Relaxed surfaces of BeSiP2 (I-42d)

Miller indices refer to the conventional cell with roughly a = 5.1 Å, c = 10.1 Å. A slab's termination, or an adsorbate's site, needn't be the most stable one. Unless it was free, the lattice is the bulk crystal's, which may come from another functional.

A (110) slab (6 Be, 12 P and 6 Si atoms), relaxed in r2SCAN+rVV10:
24
Lattice="6.2422 0 0 -2.0629 5.8914 0 0 0 22.8488" pbc="T T F"
P 3.128 2.278 6.667
P -1.055 5.154 6.8
Si 2.928 0.257 7.313
Be 4.99 3.051 7.299
Be 2.17 2.853 8.615
P 0.102 2.207 8.69
P 2.13 5.027 8.737
Si -2.021 5.849 8.691
P 3.161 2.129 10.437
Be 1.092 5.843 10.522
Si -0.968 2.906 10.554
P -0.963 5.16 10.576
Si 2.153 2.906 12.295
P 2.158 5.16 12.273
Be -2.029 5.843 12.327
P 0.04 2.129 12.412
P -0.991 5.027 14.112
P 3.223 2.207 14.159
Be -0.951 2.853 14.233
Si 1.1 5.849 14.157
Si 6.049 0.257 15.535
Be 1.869 3.051 15.549
P 2.066 5.154 16.048
P 0.007 2.278 16.182

A (102) slab (12 Be, 24 P and 12 Si atoms), relaxed in r2SCAN+rVV10:
48
Lattice="5.1076 0 0 0 14.4233 0 0 0 22.8341" pbc="T T F"
P 1.287 7.21 6.73
P 1.209 10.779 6.681
P 1.218 14.399 6.731
P 1.248 3.614 6.779
Be 2.306 5.455 7.281
Be 2.284 9.006 7.251
Si 2.249 12.515 7.313
Si 2.285 1.778 7.379
Si 0.134 7.219 8.585
P 3.923 9.069 8.63
Be 0.107 10.813 8.645
Si 0.058 3.643 8.695
P 3.843 5.436 8.717
P 3.975 12.606 8.718
Be 0.057 14.406 8.681
P 3.943 1.741 8.801
P 1.347 0.026 10.443
P 1.404 3.606 10.51
Be 2.623 5.415 10.531
P 1.32 7.16 10.538
Si 2.639 8.984 10.497
P 1.28 10.797 10.501
Si 2.626 12.598 10.544
Be 2.597 1.8 10.554
Si 0.073 0.005 12.29
P 3.834 1.806 12.333
Si 0.085 3.619 12.337
P 3.873 5.443 12.296
Be 0.07 7.188 12.303
P 3.958 8.998 12.325
Be 0.043 10.803 12.28
P 3.901 12.577 12.391
P 1.389 10.862 14.033
P 1.29 7.167 14.117
Si 2.611 8.96 14.139
P 1.421 14.42 14.116
Be 2.661 1.79 14.19
P 1.369 3.534 14.204
Si 2.688 5.384 14.249
Be 2.611 12.621 14.153
Si 4.803 0.088 15.521
Si 4.838 10.825 15.455
Be 4.838 3.597 15.583
Be 4.859 7.148 15.553
P 3.84 5.393 16.104
P 3.802 8.989 16.055
P 3.771 12.627 16.103
P 3.763 1.824 16.153

A (211) slab (10 Be, 20 P and 10 Si atoms), relaxed in r2SCAN+rVV10 with the first 15 atoms held:
40
Lattice="6.2422 0 0 -0.0267 9.5467 0 0 0 24.6469" pbc="T T F"
P 2.098 1.986 10.513
Si 3.094 7.497 10.76
P 0.983 8.198 11.101
Si 2.063 4.087 11.318
P 6.193 4.825 11.565
Be 1.031 0.677 11.875
P 5.22 1.34 12.092
Be 6.215 6.814 12.432
P 4.161 7.439 12.741
Si 5.184 3.404 12.989
P 3.072 4.105 13.329
Si 4.126 9.541 13.546
P 2.041 0.732 13.794
Be 3.094 6.131 14.104
P 1.04 6.794 14.321
P 2.02 3.436 7.127
Si 3.691 2.091 7.505
P 0.959 9.497 7.528
Be 3.017 9.517 7.802
P 6.153 6.112 8.049
Be 1.771 5.238 8.281
Si 0.995 1.966 8.482
P 5.209 2.832 8.9
Si 0.069 8.067 9.021
P 4.202 8.872 9.392
Be 5.252 4.874 9.564
P 3.168 5.439 9.878
Be 4.154 1.366 10.204
Be 2.111 2.706 14.726
P 0.049 3.343 15.024
Si 1.02 8.797 15.295
P 5.126 0.051 15.612
Si 0.097 5.469 15.78
Be 4.845 2.166 16.031
P 4.27 6.195 16.033
Be 3.813 8.15 16.526
P 2.958 2.611 16.852
Si 2.926 4.744 16.922
P 1.871 8.233 17.351
P 1.263 6.044 17.672

A (101) slab (12 Be, 24 P and 12 Si atoms), relaxed in r2SCAN+rVV10 with the first 18 atoms held:
48
Lattice="6.2422 0 0 -2.0629 9.3212 0 0 0 27.4163" pbc="T T F"
P 3.086 2.737 11.425
P -1.067 7.398 11.425
Be 1.031 2.336 11.996
Be 3.121 6.997 11.996
P 0.022 4.188 12.504
P 2.112 8.849 12.504
Si 4.153 3.736 13.137
Si 0 8.396 13.137
P 1.054 1.004 13.708
P 3.143 5.665 13.708
Si 5.184 0.474 14.279
Si 1.031 5.135 14.279
P 4.117 2.352 14.913
P -0.036 7.013 14.913
Be 2.063 1.874 15.42
Be 4.153 6.534 15.42
P 0.996 3.674 15.991
P 3.086 8.335 15.991
P 1.34 5.689 7.021
Be -0.634 6.108 7.84
P 4.34 7.863 7.803
Be 3.638 1.906 7.927
P 1.82 3.552 7.934
Si -0.39 2.671 8.51
Si 2.259 7.252 8.49
P 1.153 9.317 8.961
P 5.108 4.656 9.248
Si -1.001 8.82 9.619
Si 2.968 4.275 9.811
P 0.024 1.382 10.327
P 2 6.155 10.434
Be 4.188 0.883 10.797
Be -0.042 5.609 10.889
Be 5.182 3.283 16.543
Be 1.018 7.887 16.596
P 2.155 0.47 17.036
P 4.129 5.14 17.004
Si 2.074 4.652 17.716
Si -1.985 9.282 17.701
P 5.301 1.895 18.215
P 0.888 6.496 18.45
Si 3.287 1.069 18.919
Si 4.884 6.012 18.908
Be 1.939 8.123 19.386
P 2.404 3.244 19.535
P 4.057 8.028 19.546
Be -0.198 3.18 19.714
P 4.357 4.353 20.451

A (101) slab (12 Be, 24 P and 12 Si atoms), relaxed in r2SCAN+rVV10 with the first 20 atoms held:
48
Lattice="6.2422 0 0 -2.0629 9.3212 0 0 0 27.987" pbc="T T F"
P 3.086 2.737 11.425
P -1.067 7.398 11.425
Be 1.031 2.336 11.996
Be 3.121 6.997 11.996
P 0.022 4.188 12.504
P 2.112 8.849 12.504
Si 4.153 3.736 13.137
Si 0 8.396 13.137
P 1.054 1.004 13.708
P 3.143 5.665 13.708
Si 5.184 0.474 14.279
Si 1.031 5.135 14.279
P 4.117 2.352 14.913
P -0.036 7.013 14.913
Be 2.063 1.874 15.42
Be 4.153 6.534 15.42
P 0.996 3.674 15.991
P 3.086 8.335 15.991
Be 5.184 3.273 16.562
Be 1.031 7.934 16.562
P 1.243 5.907 7.086
P 1.919 3.859 7.788
Be -0.712 6.233 7.836
P 4.263 7.929 7.831
Si 2.191 7.369 8.585
P 3.211 0.035 8.952
Si 0.224 3.056 8.973
P 5.092 4.716 9.187
Si -0.906 8.781 9.596
Si 2.998 4.261 9.791
P 0.007 1.329 10.299
P 2.039 6.131 10.449
Be 4.119 0.881 10.756
Be 0.008 5.626 10.906
P 2.097 0.449 16.994
P 4.174 5.145 17.112
Si 2.072 4.644 17.726
Si -2.034 9.311 17.709
P 5.194 1.907 18.24
P 0.988 6.583 18.336
Si 3.196 1.009 18.873
Si -1.159 6.117 18.957
Be 2.011 8.125 19.382
P 2.049 3.025 19.463
P 4.126 8.091 19.581
Be -0.097 3.14 19.681
Be 3.587 4.001 20.374
P -0.892 4.802 20.771
